Relaxed structures: Pm-3n W(100) on Pmc21 ScAlN2(010) [wurtzite (10-10)]

2 cells of W(100) on 3 of ScAlN2(010), with [010] along [001]; the film is strained by −1.1% and −2.1% in the plane and +1.0% along its normal. The learned potential PET-MAD placed the film on the substrate, for up to three pairs of terminations. DFT then relaxed up to 6 Å on each side of the interface, with the rest of the substrate held and the rest of the film rigid, and the same atoms of each slab alone.

The interface (Al24N48Sc24W40), relaxed in r2SCAN+rVV10:
136
Lattice="0 4.9339 0 -9.9652 0 0 0 0 48" pbc="T T F"
Sc -6.649 4.903 6.734
Sc -3.328 4.903 6.734
Sc -0.006 4.903 6.734
N -6.65 2.862 6.76
N -3.328 2.862 6.76
N -0.006 2.862 6.76
Al -8.311 2.433 7.597
Al -4.989 2.433 7.597
Al -1.668 2.433 7.597
N -8.311 0.511 7.741
N -4.989 0.511 7.741
N -1.667 0.511 7.741
N -8.31 2.97 9.411
N -4.988 2.97 9.411
N -1.666 2.97 9.411
Al -8.309 4.844 9.531
Al -4.988 4.844 9.531
Al -1.666 4.844 9.531
N -6.648 0.309 10.436
N -3.326 0.309 10.436
N -0.005 0.309 10.436
Sc -6.647 2.473 10.483
Sc -3.325 2.473 10.483
Sc -0.004 2.473 10.483
Sc -6.644 0.003 12.552
Sc -3.322 0.003 12.552
Sc 0 0.003 12.552
N -6.644 2.775 12.6
N -3.322 2.775 12.6
N 0 2.775 12.6
Al -8.304 2.375 13.527
Al -4.983 2.375 13.527
Al -1.661 2.375 13.527
N -8.304 0.497 13.646
N -4.983 0.497 13.646
N -1.661 0.497 13.646
N -8.304 2.964 15.299
N -4.983 2.964 15.299
N -1.661 2.964 15.299
Al -8.304 4.842 15.417
Al -4.983 4.842 15.417
Al -1.661 4.842 15.417
N -6.644 0.308 16.345
N -3.322 0.308 16.345
N 0 0.308 16.345
Sc -6.644 2.47 16.392
Sc -3.322 2.47 16.392
Sc 0 2.47 16.392
Sc -6.644 0.003 18.468
Sc -3.322 0.003 18.468
Sc 0 0.003 18.468
N -6.644 2.775 18.516
N -3.322 2.775 18.516
N 0 2.775 18.516
Al -8.304 2.375 19.443
Al -4.983 2.375 19.443
Al -1.661 2.375 19.443
N -8.304 0.497 19.562
N -4.983 0.497 19.562
N -1.661 0.497 19.562
N -8.304 2.964 21.214
N -4.983 2.964 21.214
N -1.661 2.964 21.214
Al -8.304 4.842 21.333
Al -4.983 4.842 21.333
Al -1.661 4.842 21.333
N -6.644 0.308 22.26
N -3.322 0.308 22.26
N 0 0.308 22.26
Sc -6.644 2.47 22.308
Sc -3.322 2.47 22.308
Sc 0 2.47 22.308
Sc -9.933 4.928 24.343
Sc -3.356 4.928 24.343
Sc -6.645 0.017 24.432
N -9.948 2.78 24.407
N -3.341 2.78 24.407
N -6.645 2.783 24.463
N -1.662 0.484 25.324
Al -1.662 2.36 25.299
Al -8.323 2.386 25.392
Al -4.966 2.386 25.392
N -8.321 0.503 25.524
N -4.968 0.503 25.524
Al -1.662 4.8 27.046
N -1.662 2.927 27.054
N -8.369 2.973 27.176
N -4.92 2.973 27.176
Al -8.45 4.854 27.296
Al -4.84 4.854 27.296
N -6.645 0.289 28.119
N -3.122 0.316 28.154
N -0.203 0.316 28.155
Sc -6.645 2.589 28.212
Sc -3.244 2.521 28.332
Sc -0.08 2.521 28.332
W -1.662 0.185 29.82
W -6.645 0.177 30.044
W -1.662 2.652 31.063
W -6.645 2.643 31.164
W -9.105 1.398 31.327
W -4.183 1.398 31.327
W -9.107 3.891 31.314
W -4.183 3.891 31.315
W -1.662 0.182 32.447
W -6.645 0.178 32.612
W -2.898 2.65 33.743
W -0.426 2.65 33.744
W -9.153 0.182 33.814
W -4.136 0.182 33.814
W -7.889 2.649 33.769
W -5.4 2.649 33.769
W -1.662 0.185 35.036
W -6.645 0.183 35.084
W -9.134 1.418 36.323
W -4.152 1.418 36.323
W -6.644 2.651 36.325
W -1.661 2.651 36.325
W -9.138 3.885 36.326
W -4.156 3.885 36.326
W -6.644 0.183 37.627
W -1.661 0.183 37.627
W -9.133 0.185 38.815
W -4.15 0.185 38.815
W -7.878 2.649 38.831
W -2.896 2.649 38.831
W -5.404 2.651 38.831
W -0.421 2.651 38.831
W -6.639 0.18 40.287
W -1.657 0.18 40.287
W -9.131 1.419 41.182
W -4.149 1.419 41.182
W -9.126 3.881 41.189
W -4.143 3.881 41.189
W -6.636 2.658 41.337
W -1.654 2.658 41.337

The strained slab of Pm-3n W(100) alone (W40), relaxed in r2SCAN+rVV10:
40
Lattice="0 4.9339 0 -9.9652 0 0 0 0 25.6" pbc="T T F"
W -6.645 0.201 7.194
W -1.663 0.201 7.194
W -6.645 2.668 8.202
W -1.662 2.668 8.202
W -9.136 1.423 8.359
W -4.153 1.423 8.359
W -9.137 3.914 8.358
W -4.154 3.914 8.358
W -6.645 0.201 9.597
W -1.662 0.201 9.597
W -7.887 2.668 10.819
W -5.403 2.668 10.82
W -2.904 2.668 10.819
W -0.42 2.668 10.82
W -9.136 0.201 10.876
W -4.154 0.201 10.876
W -6.645 0.202 12.161
W -1.662 0.202 12.161
W -9.134 1.435 13.391
W -4.152 1.435 13.391
W -6.644 2.668 13.393
W -1.661 2.668 13.393
W -9.138 3.902 13.394
W -4.155 3.902 13.394
W -6.644 0.2 14.695
W -1.661 0.2 14.695
W -9.133 0.202 15.884
W -4.15 0.202 15.884
W -7.878 2.666 15.899
W -5.404 2.668 15.9
W -2.896 2.666 15.899
W -0.421 2.668 15.9
W -6.639 0.197 17.355
W -1.657 0.197 17.355
W -9.131 1.436 18.25
W -4.148 1.436 18.25
W -9.126 3.898 18.258
W -4.143 3.898 18.258
W -6.636 2.675 18.406
W -1.654 2.675 18.406

The interface (Al24N48Sc24W40), relaxed in r2SCAN+rVV10:
136
Lattice="0 4.9339 0 -9.9652 0 0 0 0 48" pbc="T T F"
N -6.65 2.862 6.599
N -3.328 2.862 6.599
N -0.006 2.862 6.599
Sc -6.649 4.903 6.574
Sc -3.328 4.903 6.574
Sc -0.006 4.903 6.574
Al -8.311 2.433 7.436
Al -4.989 2.433 7.436
Al -1.668 2.433 7.436
N -8.311 0.511 7.581
N -4.989 0.511 7.581
N -1.667 0.511 7.581
N -8.31 2.97 9.25
N -4.988 2.97 9.25
N -1.666 2.97 9.25
Al -8.309 4.844 9.37
Al -4.988 4.844 9.37
Al -1.666 4.844 9.37
N -6.648 0.309 10.275
N -3.326 0.309 10.275
N -0.005 0.309 10.275
Sc -6.647 2.473 10.322
Sc -3.325 2.473 10.322
Sc -0.004 2.473 10.322
Sc -6.644 0.003 12.392
Sc -3.322 0.003 12.392
Sc 0 0.003 12.392
N -6.644 2.775 12.439
N -3.322 2.775 12.439
N 0 2.775 12.439
Al -8.304 2.375 13.367
Al -4.983 2.375 13.367
Al -1.661 2.375 13.367
N -8.304 0.497 13.485
N -4.983 0.497 13.485
N -1.661 0.497 13.485
N -8.304 2.964 15.138
N -4.983 2.964 15.138
N -1.661 2.964 15.138
Al -8.304 4.842 15.257
Al -4.983 4.842 15.257
Al -1.661 4.842 15.257
N -6.644 0.308 16.184
N -3.322 0.308 16.184
N 0 0.308 16.184
Sc -6.644 2.47 16.232
Sc -3.322 2.47 16.232
Sc 0 2.47 16.232
Sc -6.644 0.003 18.307
Sc -3.322 0.003 18.307
Sc 0 0.003 18.307
N -6.644 2.775 18.355
N -3.322 2.775 18.355
N 0 2.775 18.355
Al -8.304 2.375 19.282
Al -4.983 2.375 19.282
Al -1.661 2.375 19.282
N -8.304 0.497 19.401
N -4.983 0.497 19.401
N -1.661 0.497 19.401
N -8.304 2.964 21.053
N -4.983 2.964 21.053
N -1.661 2.964 21.053
Al -8.304 4.842 21.172
Al -4.983 4.842 21.172
Al -1.661 4.842 21.172
N -6.644 0.308 22.099
N -3.322 0.308 22.099
N 0 0.308 22.099
Sc -6.644 2.47 22.147
Sc -3.322 2.47 22.147
Sc 0 2.47 22.147
Sc -9.919 0.004 24.211
Sc -6.641 0.007 24.243
Sc -3.363 0.004 24.21
N -9.92 2.778 24.246
N -3.362 2.778 24.246
N -6.641 2.783 24.256
Al -1.659 2.375 25.086
N -1.659 0.501 25.203
Al -8.264 2.383 25.22
Al -5.018 2.383 25.22
N -8.276 0.5 25.381
N -5.006 0.5 25.38
N -1.659 2.982 26.81
N -8.233 2.974 26.982
N -5.049 2.974 26.981
Al -1.659 4.83 26.958
Al -8.286 4.839 27.164
Al -4.994 4.839 27.163
N -3.228 0.299 27.944
N -0.089 0.299 27.943
Sc -3.296 2.508 27.92
Sc -0.022 2.508 27.918
N -6.639 0.28 28.309
Sc -6.64 2.61 28.314
W -2.952 0.19 29.987
W -0.36 0.191 29.982
W -7.865 0.218 30.281
W -5.412 0.216 30.278
W -9.078 2.688 30.434
W -4.203 2.687 30.434
W -1.657 2.662 31.181
W -6.64 2.68 31.377
W -6.639 0.207 32.731
W -1.657 0.2 32.664
W -9.158 1.421 32.77
W -4.121 1.421 32.769
W -9.156 3.907 32.776
W -4.122 3.906 32.776
W -1.657 2.666 33.9
W -6.639 2.669 33.962
W -7.883 0.199 35.263
W -5.393 0.201 35.265
W -2.901 0.199 35.263
W -0.41 0.201 35.265
W -9.132 2.667 35.263
W -4.149 2.667 35.263
W -6.638 2.667 36.513
W -1.656 2.667 36.513
W -6.637 0.201 37.785
W -1.654 0.201 37.785
W -9.13 1.44 37.814
W -4.147 1.44 37.814
W -9.129 3.893 37.812
W -4.146 3.893 37.812
W -6.637 2.667 39.068
W -1.654 2.667 39.068
W -7.886 0.201 40.259
W -5.378 0.203 40.258
W -2.903 0.201 40.259
W -0.395 0.203 40.258
W -9.125 2.67 40.498
W -4.143 2.67 40.498
W -6.632 2.666 41.47
W -1.65 2.666 41.47

The strained slab of Pm-3n W(100) alone (W40), relaxed in r2SCAN+rVV10:
40
Lattice="0 4.9339 0 -9.9652 0 0 0 0 25.6" pbc="T T F"
W -9.136 2.68 7.17
W -4.154 2.68 7.17
W -7.895 0.214 7.309
W -5.392 0.215 7.311
W -2.913 0.214 7.309
W -0.409 0.215 7.311
W -6.646 2.682 8.204
W -1.663 2.682 8.204
W -6.647 0.214 9.706
W -1.664 0.214 9.706
W -9.137 1.458 9.68
W -4.155 1.458 9.68
W -9.138 3.903 9.68
W -4.155 3.903 9.68
W -6.646 2.681 10.885
W -1.664 2.681 10.885
W -7.891 0.213 12.206
W -5.4 0.215 12.208
W -2.908 0.213 12.206
W -0.418 0.215 12.208
W -9.139 2.681 12.206
W -4.157 2.681 12.206
W -6.646 2.681 13.456
W -1.663 2.681 13.456
W -6.644 0.215 14.728
W -1.662 0.215 14.728
W -9.137 1.454 14.757
W -4.155 1.454 14.757
W -9.136 3.906 14.755
W -4.154 3.906 14.755
W -6.644 2.681 16.011
W -1.662 2.681 16.011
W -7.893 0.215 17.202
W -5.385 0.216 17.201
W -2.91 0.215 17.202
W -0.403 0.216 17.201
W -9.133 2.684 17.441
W -4.15 2.684 17.441
W -6.64 2.68 18.413
W -1.657 2.68 18.413
